Relaxed structures from a DFT study of As on Ru's site at the coherent twin boundary on (10-11) in Ru (P63/mmc)

They can include metastable forms and reference structures, such as a clean host or a free molecule. Learned potentials proposed many of the starting structures, and made any amorphous part.

A guest at one site (AsRu251), relaxed in r2SCAN:
252
Lattice="0 -9.7272 0 9.465 4.8636 0 0 0 37.0777" pbc="T T T"
Ru 8.11 -4.65 0.801
Ru 2.704 -4.611 0.812
Ru 5.412 -4.644 0.804
Ru 1.348 0.197 0.796
Ru 4.06 0.197 0.796
Ru 6.763 0.213 0.801
Ru 9.461 0.22 0.804
As 2.704 -7.26 1.143
Ru 1.347 -2.401 1.145
Ru 4.061 -2.401 1.145
Ru 6.777 -2.404 1.146
Ru 9.436 -2.396 1.133
Ru 5.438 2.467 1.133
Ru 8.096 2.46 1.146
Ru -0.001 -0.92 2.848
Ru 5.409 -0.92 2.848
Ru 1.348 -5.752 2.869
Ru 4.06 -5.752 2.869
Ru 6.764 -5.766 2.855
Ru 2.704 -0.91 2.855
Ru 8.11 -0.903 2.855
Ru 1.347 -8.406 3.232
Ru 2.704 -3.539 3.194
Ru 5.411 -3.524 3.203
Ru 8.117 -3.526 3.199
Ru 4.062 1.321 3.232
Ru 6.756 1.337 3.199
Ru 9.462 1.34 3.203
Ru 2.704 -6.901 4.927
Ru 5.411 -6.902 4.926
Ru 1.352 -2.043 4.924
Ru 4.056 -2.043 4.924
Ru 6.761 -2.037 4.925
Ru 9.463 -2.039 4.926
Ru 8.112 2.826 4.925
Ru 0.008 -9.513 5.228
Ru 1.349 -4.652 5.248
Ru 4.06 -4.652 5.248
Ru 6.76 -4.658 5.243
Ru 2.704 0.194 5.24
Ru 5.401 0.214 5.228
Ru 8.114 0.205 5.243
Ru 1.352 -8.029 6.946
Ru -0.001 -3.169 6.944
Ru 2.704 -3.176 6.938
Ru 5.409 -3.169 6.944
Ru 8.112 -3.17 6.941
Ru 4.057 1.698 6.946
Ru 6.761 1.694 6.941
Ru 2.704 -5.756 7.329
Ru 5.41 -5.746 7.334
Ru 1.35 -0.878 7.337
Ru 4.059 -0.878 7.337
Ru 6.761 -0.881 7.334
Ru 9.463 -0.882 7.334
Ru 8.113 3.982 7.334
Ru 0.001 -9.182 9.219
Ru 1.352 -6.942 9.221
Ru 4.056 -6.942 9.221
Ru 1.352 -4.318 9.221
Ru 4.056 -4.318 9.221
Ru 6.761 -4.318 9.219
Ru 0 -2.077 9.218
Ru 2.704 -2.077 9.216
Ru 5.409 -2.077 9.218
Ru 8.113 -2.079 9.218
Ru 2.704 0.545 9.216
Ru 5.408 0.545 9.219
Ru 8.113 0.546 9.219
Ru 6.761 2.784 9.218
Ru 0 -5.748 11.105
Ru 2.704 -5.747 11.104
Ru 5.409 -5.748 11.105
Ru 1.353 -0.885 11.106
Ru 4.056 -0.885 11.106
Ru 6.761 -0.885 11.105
Ru 8.112 3.979 11.105
Ru 1.352 -8.034 11.497
Ru 0.001 -3.17 11.495
Ru 2.704 -3.169 11.495
Ru 5.408 -3.17 11.495
Ru 8.113 -3.17 11.496
Ru 4.057 1.693 11.497
Ru 6.76 1.694 11.496
Ru 0 -9.524 13.194
Ru 1.352 -4.661 13.195
Ru 4.056 -4.661 13.195
Ru 6.761 -4.661 13.195
Ru 2.704 0.203 13.194
Ru 5.409 0.204 13.194
Ru 8.113 0.203 13.195
Ru 0 -6.907 13.515
Ru 2.704 -6.907 13.515
Ru 5.408 -6.907 13.515
Ru 1.352 -2.043 13.515
Ru 4.057 -2.043 13.515
Ru 6.761 -2.043 13.515
Ru 8.113 2.82 13.515
Ru 1.352 -8.393 15.236
Ru 0 -3.529 15.236
Ru 2.704 -3.529 15.235
Ru 5.408 -3.529 15.236
Ru 8.113 -3.529 15.236
Ru 4.057 1.334 15.236
Ru 6.761 1.335 15.236
Ru 1.352 -5.771 15.582
Ru 4.057 -5.771 15.582
Ru 6.761 -5.771 15.582
Ru 0 -0.908 15.582
Ru 2.704 -0.908 15.582
Ru 5.408 -0.908 15.582
Ru 8.113 -0.907 15.582
Ru 0 -7.266 17.289
Ru 2.704 -7.266 17.289
Ru 1.352 -2.403 17.289
Ru 4.057 -2.403 17.289
Ru 6.761 -2.403 17.289
Ru 5.408 2.461 17.289
Ru 8.113 2.461 17.289
Ru 0 -4.648 17.63
Ru 2.704 -4.647 17.63
Ru 5.409 -4.648 17.63
Ru 8.113 -4.647 17.63
Ru 1.352 0.216 17.63
Ru 4.056 0.216 17.63
Ru 6.761 0.216 17.63
Ru 1.352 -6.138 19.343
Ru 4.057 -6.138 19.343
Ru 6.761 -6.138 19.343
Ru 0 -1.274 19.343
Ru 2.704 -1.274 19.343
Ru 5.408 -1.274 19.343
Ru 8.113 -1.274 19.343
Ru 0 -8.383 19.684
Ru 1.352 -3.519 19.684
Ru 4.056 -3.519 19.684
Ru 6.761 -3.519 19.684
Ru 2.704 1.345 19.684
Ru 5.408 1.345 19.684
Ru 8.113 1.345 19.684
Ru 0 -5.014 21.391
Ru 2.704 -5.013 21.391
Ru 5.409 -5.014 21.391
Ru 8.113 -5.014 21.391
Ru 1.352 -0.15 21.391
Ru 4.056 -0.15 21.391
Ru 6.761 -0.15 21.391
Ru 1.352 -7.256 21.737
Ru 4.056 -7.256 21.737
Ru 0 -2.393 21.737
Ru 2.704 -2.392 21.737
Ru 5.409 -2.393 21.737
Ru 8.113 -2.392 21.737
Ru 6.761 2.471 21.737
Ru 0 -8.742 23.458
Ru 1.352 -3.878 23.458
Ru 4.056 -3.878 23.458
Ru 6.761 -3.878 23.458
Ru 2.704 0.985 23.458
Ru 5.409 0.985 23.458
Ru 8.113 0.985 23.458
Ru 0 -6.125 23.778
Ru 2.704 -6.125 23.778
Ru 5.409 -6.125 23.778
Ru 1.352 -1.261 23.778
Ru 4.056 -1.261 23.778
Ru 6.761 -1.261 23.778
Ru 8.113 3.603 23.778
Ru 1.353 -7.615 25.477
Ru 4.056 -7.615 25.477
Ru -0.001 -2.752 25.477
Ru 2.704 -2.751 25.478
Ru 5.409 -2.752 25.477
Ru 8.113 -2.752 25.477
Ru 6.76 2.112 25.477
Ru 1.352 -5.037 25.868
Ru 4.056 -5.037 25.868
Ru 6.761 -5.037 25.868
Ru 0 -0.174 25.868
Ru 2.704 -0.174 25.868
Ru 5.408 -0.174 25.868
Ru 8.112 -0.174 25.868
Ru 1.352 -8.707 27.753
Ru -0.001 -6.467 27.756
Ru 2.704 -6.466 27.754
Ru 5.409 -6.467 27.756
Ru 0 -3.843 27.754
Ru 2.704 -3.843 27.754
Ru 5.408 -3.843 27.754
Ru 8.112 -3.843 27.754
Ru 1.352 -1.604 27.754
Ru 4.056 -1.604 27.754
Ru 6.761 -1.603 27.753
Ru 4.056 1.02 27.753
Ru 6.761 1.021 27.754
Ru 8.113 3.261 27.753
Ru 1.352 -5.038 29.64
Ru 4.057 -5.038 29.64
Ru 6.761 -5.038 29.64
Ru 0 -0.173 29.641
Ru 2.704 -0.176 29.639
Ru 5.408 -0.173 29.641
Ru 8.113 -0.175 29.64
Ru 1.351 -7.616 30.03
Ru 4.057 -7.616 30.03
Ru 0.001 -2.753 30.032
Ru 2.704 -2.754 30.031
Ru 5.408 -2.753 30.032
Ru 8.113 -2.75 30.029
Ru 6.761 2.114 30.029
Ru -0.001 -6.125 31.731
Ru 2.704 -6.128 31.729
Ru 5.409 -6.125 31.731
Ru 1.352 -1.264 31.727
Ru 4.057 -1.264 31.727
Ru 6.761 -1.264 31.73
Ru 8.112 3.6 31.73
Ru 1.352 -3.882 32.047
Ru 4.057 -3.882 32.047
Ru 9.463 -3.881 32.049
Ru 5.41 0.983 32.049
Ru 6.759 -3.879 32.051
Ru 2.704 0.987 32.051
Ru 8.114 0.985 32.051
Ru 1.351 -7.264 33.764
Ru 4.058 -7.264 33.764
Ru 0 -2.39 33.775
Ru 2.704 -2.394 33.771
Ru 5.409 -2.39 33.775
Ru 8.112 -2.394 33.768
Ru 6.762 2.469 33.768
Ru 0.012 -5.025 34.13
Ru 2.704 -5.008 34.125
Ru 5.396 -5.025 34.13
Ru 8.114 -5.013 34.115
Ru 1.347 -0.157 34.112
Ru 4.062 -0.157 34.112
Ru 6.759 -0.15 34.115
Ru 1.351 -3.515 35.826
Ru 4.057 -3.515 35.826
Ru 6.761 -3.521 35.823
Ru 9.462 -3.523 35.822
Ru 2.704 1.324 35.806
Ru 5.411 1.34 35.822
Ru 8.112 1.343 35.823
Ru 1.327 -6.131 36.147
Ru 4.081 -6.131 36.147
Ru 6.76 -6.141 36.163
Ru -0.001 -1.278 36.163
Ru 2.704 -1.264 36.174
Ru 5.409 -1.278 36.163
Ru 8.113 -1.277 36.163

A guest at one site (AsRu251), relaxed in r2SCAN:
252
Lattice="0 -9.7272 0 9.465 4.8636 0 0 0 37.0777" pbc="T T T"
Ru 8.085 -4.654 0.815
Ru 2.709 -4.649 0.803
Ru 5.425 -4.647 0.804
As 1.352 0.209 0.81
Ru 4.084 0.21 0.815
Ru 6.744 0.217 0.804
Ru 9.46 0.214 0.803
Ru 1.352 -2.437 1.136
Ru 4.06 -2.407 1.146
Ru 6.759 -2.4 1.147
Ru 5.41 2.463 1.147
Ru 8.109 2.457 1.146
Ru 2.707 -7.248 1.154
Ru 9.462 -2.384 1.154
Ru 1.352 -5.782 2.847
Ru 4.057 -5.768 2.857
Ru 6.76 -5.769 2.856
Ru 2.73 -0.915 2.874
Ru 5.409 -0.905 2.856
Ru 8.112 -0.905 2.857
Ru 9.44 3.949 2.874
Ru 1.352 -8.372 3.221
Ru 0 -3.533 3.2
Ru 2.705 -3.533 3.2
Ru 5.409 -3.527 3.203
Ru 8.11 -3.526 3.204
Ru 4.059 1.338 3.204
Ru 6.76 1.336 3.203
Ru 2.71 -6.9 4.928
Ru 5.406 -6.907 4.924
Ru 1.352 -2.051 4.915
Ru 4.044 -2.033 4.911
Ru 6.764 -2.043 4.924
Ru 9.46 -2.036 4.928
Ru 8.125 2.831 4.911
Ru -0.001 -9.517 5.249
Ru 1.352 -4.66 5.243
Ru 4.057 -4.663 5.238
Ru 6.759 -4.66 5.245
Ru 2.705 0.21 5.249
Ru 5.41 0.204 5.245
Ru 8.112 0.201 5.238
Ru 1.352 -8.034 6.94
Ru 2.705 -3.166 6.945
Ru 5.406 -3.17 6.94
Ru 8.112 -3.169 6.943
Ru 4.058 1.695 6.943
Ru 6.763 1.694 6.94
Ru 9.464 1.697 6.945
Ru 0 -5.744 7.335
Ru 2.705 -5.744 7.335
Ru 5.409 -5.747 7.332
Ru 1.352 -0.881 7.335
Ru 4.057 -0.885 7.331
Ru 6.76 -0.883 7.332
Ru 8.112 3.978 7.331
Ru 0 -9.18 9.219
Ru 1.352 -6.94 9.218
Ru 4.056 -6.941 9.219
Ru 1.352 -4.315 9.22
Ru 4.056 -4.317 9.215
Ru 6.761 -4.319 9.221
Ru -0.001 -2.077 9.219
Ru 2.705 -2.077 9.219
Ru 5.41 -2.078 9.218
Ru 8.113 -2.077 9.219
Ru 2.704 0.547 9.219
Ru 5.408 0.545 9.221
Ru 8.113 0.547 9.215
Ru 6.759 2.786 9.218
Ru 0 -5.748 11.106
Ru 2.704 -5.748 11.106
Ru 5.409 -5.748 11.106
Ru 1.352 -0.884 11.105
Ru 4.057 -0.882 11.103
Ru 6.76 -0.885 11.106
Ru 8.112 3.982 11.103
Ru 1.352 -8.033 11.495
Ru 0 -3.169 11.495
Ru 2.704 -3.169 11.495
Ru 5.408 -3.17 11.495
Ru 8.113 -3.168 11.496
Ru 4.057 1.695 11.496
Ru 6.761 1.693 11.495
Ru 0 -9.523 13.194
Ru 1.352 -4.659 13.195
Ru 4.056 -4.659 13.194
Ru 6.76 -4.66 13.195
Ru 2.704 0.204 13.194
Ru 5.409 0.204 13.195
Ru 8.113 0.204 13.194
Ru 0 -6.906 13.515
Ru 2.704 -6.906 13.515
Ru 5.409 -6.906 13.515
Ru 1.352 -2.042 13.514
Ru 4.057 -2.042 13.515
Ru 6.761 -2.043 13.515
Ru 8.113 2.821 13.515
Ru 1.352 -8.392 15.235
Ru 0 -3.528 15.235
Ru 2.704 -3.528 15.235
Ru 5.409 -3.529 15.236
Ru 8.113 -3.528 15.235
Ru 4.056 1.335 15.235
Ru 6.761 1.335 15.236
Ru 1.352 -5.771 15.582
Ru 4.057 -5.771 15.582
Ru 6.761 -5.77 15.582
Ru 0 -0.907 15.582
Ru 2.704 -0.907 15.582
Ru 5.409 -0.907 15.582
Ru 8.113 -0.907 15.582
Ru 0 -7.266 17.289
Ru 2.704 -7.266 17.289
Ru 1.352 -2.402 17.288
Ru 4.056 -2.402 17.288
Ru 6.761 -2.402 17.289
Ru 5.409 2.461 17.289
Ru 8.113 2.462 17.288
Ru 0 -4.647 17.63
Ru 2.704 -4.647 17.63
Ru 5.408 -4.647 17.63
Ru 8.113 -4.647 17.63
Ru 1.352 0.217 17.63
Ru 4.056 0.217 17.63
Ru 6.761 0.217 17.63
Ru 1.352 -6.137 19.343
Ru 4.056 -6.137 19.343
Ru 6.761 -6.137 19.343
Ru 0 -1.274 19.343
Ru 2.704 -1.274 19.343
Ru 5.409 -1.274 19.343
Ru 8.113 -1.274 19.343
Ru 0 -8.382 19.684
Ru 1.352 -3.518 19.684
Ru 4.056 -3.518 19.684
Ru 6.761 -3.518 19.684
Ru 2.704 1.345 19.684
Ru 5.409 1.345 19.684
Ru 8.113 1.345 19.684
Ru 0 -5.013 21.39
Ru 2.704 -5.013 21.39
Ru 5.409 -5.014 21.391
Ru 8.113 -5.013 21.391
Ru 1.352 -0.15 21.391
Ru 4.056 -0.15 21.391
Ru 6.761 -0.15 21.391
Ru 1.352 -7.255 21.737
Ru 4.056 -7.256 21.737
Ru 0 -2.392 21.737
Ru 2.704 -2.392 21.737
Ru 5.409 -2.392 21.737
Ru 8.113 -2.392 21.737
Ru 6.761 2.472 21.737
Ru 0 -8.741 23.458
Ru 1.352 -3.878 23.458
Ru 4.056 -3.878 23.458
Ru 6.761 -3.878 23.457
Ru 2.704 0.986 23.458
Ru 5.409 0.986 23.457
Ru 8.113 0.986 23.458
Ru 0 -6.124 23.778
Ru 2.704 -6.124 23.778
Ru 5.408 -6.124 23.778
Ru 1.352 -1.261 23.778
Ru 4.057 -1.261 23.778
Ru 6.761 -1.261 23.778
Ru 8.113 3.602 23.778
Ru 1.352 -7.615 25.477
Ru 4.056 -7.615 25.477
Ru 0 -2.752 25.477
Ru 2.705 -2.752 25.477
Ru 5.409 -2.751 25.477
Ru 8.113 -2.752 25.477
Ru 6.761 2.112 25.477
Ru 1.352 -5.036 25.867
Ru 4.056 -5.037 25.868
Ru 6.76 -5.037 25.867
Ru 0 -0.174 25.867
Ru 2.704 -0.174 25.867
Ru 5.409 -0.174 25.867
Ru 8.113 -0.174 25.868
Ru 1.352 -8.706 27.754
Ru 2.706 -6.467 27.756
Ru 5.408 -6.466 27.754
Ru 0.001 -3.843 27.754
Ru 2.704 -3.843 27.754
Ru 5.408 -3.843 27.753
Ru 8.112 -3.844 27.754
Ru 1.352 -1.602 27.754
Ru 4.056 -1.604 27.751
Ru 6.761 -1.603 27.754
Ru 9.464 -1.603 27.756
Ru 4.057 1.019 27.754
Ru 6.761 1.021 27.753
Ru 8.114 3.26 27.751
Ru 1.352 -5.038 29.642
Ru 4.056 -5.038 29.641
Ru 6.761 -5.036 29.639
Ru 0 -0.173 29.639
Ru 2.704 -0.173 29.639
Ru 5.408 -0.173 29.639
Ru 8.113 -0.174 29.641
Ru 1.352 -7.615 30.031
Ru 4.056 -7.616 30.029
Ru 0 -2.751 30.03
Ru 2.704 -2.751 30.03
Ru 5.41 -2.754 30.031
Ru 8.113 -2.752 30.029
Ru 6.759 2.11 30.031
Ru 2.707 -6.129 31.726
Ru 5.407 -6.126 31.728
Ru 1.352 -1.259 31.733
Ru 4.059 -1.265 31.729
Ru 6.762 -1.263 31.728
Ru 9.462 -1.265 31.726
Ru 8.111 3.599 31.729
Ru -0.001 -8.748 32.047
Ru 4.056 -3.881 32.048
Ru 2.705 0.979 32.047
Ru 8.113 0.982 32.048
Ru 1.352 -3.875 32.053
Ru 6.761 -3.88 32.051
Ru 5.408 0.984 32.051
Ru 4.048 -7.269 33.786
Ru 1.352 -7.247 33.774
Ru 2.707 -2.399 33.765
Ru 5.407 -2.395 33.77
Ru 8.121 -2.405 33.786
Ru 6.762 2.469 33.77
Ru 9.462 2.464 33.765
Ru 0 -5.014 34.117
Ru 2.705 -5.014 34.117
Ru 5.409 -5.02 34.115
Ru 8.111 -5.019 34.113
Ru 1.352 -0.157 34.112
Ru 4.058 -0.155 34.113
Ru 6.76 -0.156 34.115
Ru 1.352 -3.512 35.833
Ru 4.059 -3.524 35.824
Ru 6.766 -3.522 35.826
Ru 9.459 -3.507 35.794
Ru 5.403 1.342 35.826
Ru 8.11 1.34 35.824
Ru 2.71 1.357 35.794
Ru 1.352 -6.135 36.166
Ru 4.057 -6.126 36.172
Ru 6.757 -6.144 36.165
Ru 2.708 -1.296 36.153
Ru 5.412 -1.28 36.165
Ru 8.112 -1.263 36.172
Ru 9.462 3.567 36.153
